Relaxed crystal structures

RbFeF4 (R3m), relaxed in r2SCAN:
{"group": "R3m", "cell": {"a": 5.727, "c": 28.625}, "sites": [["Rb", "3a", 0, 0, 0], ["Rb", "3a", 0, 0, 0.1573], ["Rb", "3a", 0, 0, 0.4319], ["Fe", "3a", 0, 0, 0.2885], ["Fe", "3a", 0, 0, 0.7059], ["Fe", "3a", 0, 0, 0.8751], ["F", "9b", 0.1588, 0.8412, 0.7402], ["F", "9b", 0.1626, 0.8374, 0.3302], ["F", "9b", 0.1687, 0.8313, 0.9198], ["F", "9b", 0.1744, 0.8256, 0.5087]]}

KFeF4 (R3m), relaxed in r2SCAN:
{"group": "R3m", "cell": {"a": 5.618, "c": 27.864}, "sites": [["K", "3a", 0, 0, 0], ["K", "3a", 0, 0, 0.1544], ["K", "3a", 0, 0, 0.4309], ["Fe", "3a", 0, 0, 0.2873], ["Fe", "3a", 0, 0, 0.7073], ["Fe", "3a", 0, 0, 0.8712], ["F", "9b", 0.1632, 0.8368, 0.3302], ["F", "9b", 0.1642, 0.8358, 0.7411], ["F", "9b", 0.1659, 0.8341, 0.9181], ["F", "9b", 0.1713, 0.8287, 0.5039]]}

RbCoF4 (P4/mmm), relaxed in r2SCAN:
{"group": "P4/mmm", "cell": {"a": 3.887, "c": 6.206}, "sites": [["Rb", "1d", 0.5, 0.5, 0.5], ["Co", "1a", 0, 0, 0], ["F", "2f", 0, 0.5, 0], ["F", "2g", 0, 0, 0.2946]]}

KCoF4 (Cm), relaxed in r2SCAN:
{"group": "Cm", "cell": {"a": 9.573, "b": 5.671, "c": 9.672, "beta": 109.27}, "sites": [["K", "2a", 0, 0, 0], ["K", "2a", 0.1563, 0, 0.4711], ["K", "2a", 0.4245, 0, 0.2904], ["Co", "2a", 0.2874, 0, 0.8646], ["Co", "2a", 0.704, 0, 0.1223], ["Co", "2a", 0.8696, 0, 0.618], ["F", "2a", 0.0771, 0, 0.754], ["F", "2a", 0.5029, 0, 0.9864], ["F", "2a", 0.675, 0, 0.5247], ["F", "2a", 0.8982, 0, 0.223], ["F", "4b", 0.1511, 0.2592, 0.2262], ["F", "4b", 0.2529, 0.2369, 0.9954], ["F", "4b", 0.3297, 0.2475, 0.7566], ["F", "4b", 0.418, 0.2623, 0.5127]]}

NaFeF4 (R-3), relaxed in r2SCAN:
{"group": "R-3", "cell": {"a": 5.494, "c": 27.11}, "sites": [["Fe", "3a", 0, 0, 0], ["Fe", "6c", "2/3", "1/3", 0.0798], ["Na", "3b", 0, 0, 0.5], ["Na", "6c", 0, 0, 0.1377], ["F", "18f", 0.3281, 0.2294, 0.0405], ["F", "18f", 0.9609, 0.3787, 0.1232]]}

KFeF4 (R-3m), relaxed in r2SCAN:
{"group": "R-3m", "cell": {"a": 5.652, "c": 30.729}, "sites": [["K", "3a", 0, 0, 0], ["K", "6c", 0, 0, 0.3893], ["Fe", "3b", 0, 0, 0.5], ["Fe", "6c", 0, 0, 0.239], ["F", "18h", 0.1547, 0.8453, 0.7245], ["F", "18h", 0.1621, 0.8379, 0.4633]]}

AgFeF4 (R-3), relaxed in r2SCAN:
{"group": "R-3", "cell": {"a": 5.491, "c": 28.951}, "sites": [["Fe", "3a", 0, 0, 0], ["Fe", "6c", "2/3", "1/3", 0.0737], ["Ag", "3b", 0, 0, 0.5], ["Ag", "6c", 0, 0, 0.1411], ["F", "18f", 0.3293, 0.23, 0.0375], ["F", "18f", 0.9638, 0.3849, 0.1151]]}

AgFeF4 (R-3), relaxed in r2SCAN:
{"group": "R-3", "cell": {"a": 5.127, "c": 31.141}, "sites": [["Fe", "3a", 0, 0, 0], ["Fe", "6c", "1/3", "2/3", 0.0708], ["Ag", "3b", 0, 0, 0.5], ["Ag", "6c", 0, 0, 0.1627], ["F", "18f", 0.6666, 0.7245, 0.0356], ["F", "18f", 0.0224, 0.6501, 0.1094]]}

NaFeF4 (P-3), relaxed in r2SCAN:
{"group": "P-3", "cell": {"a": 5.425, "c": 9.153}, "sites": [["Fe", "1a", 0, 0, 0], ["Fe", "2d", "2/3", "1/3", 0.233], ["Na", "1b", 0, 0, 0.5], ["Na", "2d", "1/3", "2/3", 0.4333], ["F", "6g", 0.3344, 0.2541, 0.1152], ["F", "6g", 0.9324, 0.3133, 0.3663]]}

AgFeF4 (R3), relaxed in r2SCAN:
{"group": "R3", "cell": {"a": 5.467, "c": 27.854}, "sites": [["Ag", "3a", 0, 0, 0], ["Ag", "3a", 0, 0, 0.1368], ["Ag", "3a", 0, 0, 0.439], ["Fe", "3a", 0, 0, 0.2821], ["Fe", "3a", 0, 0, 0.7016], ["Fe", "3a", 0, 0, 0.8688], ["F", "9b", 0.2208, 0.8898, 0.3246], ["F", "9b", 0.0771, 0.7508, 0.736], ["F", "9b", 0.1038, 0.7787, 0.9146], ["F", "9b", 0.2696, 0.9193, 0.4998]]}

LiFeF4 (R-3), relaxed in r2SCAN:
{"group": "R-3", "cell": {"a": 4.903, "c": 28.099}, "sites": [["Fe", "3a", 0, 0, 0], ["Fe", "6c", "1/3", "2/3", 0.0802], ["Li", "3b", 0, 0, 0.5], ["Li", "6c", 0, 0, 0.167], ["F", "18f", 0.6676, 0.7001, 0.0405], ["F", "18f", 0.0252, 0.6637, 0.1254]]}
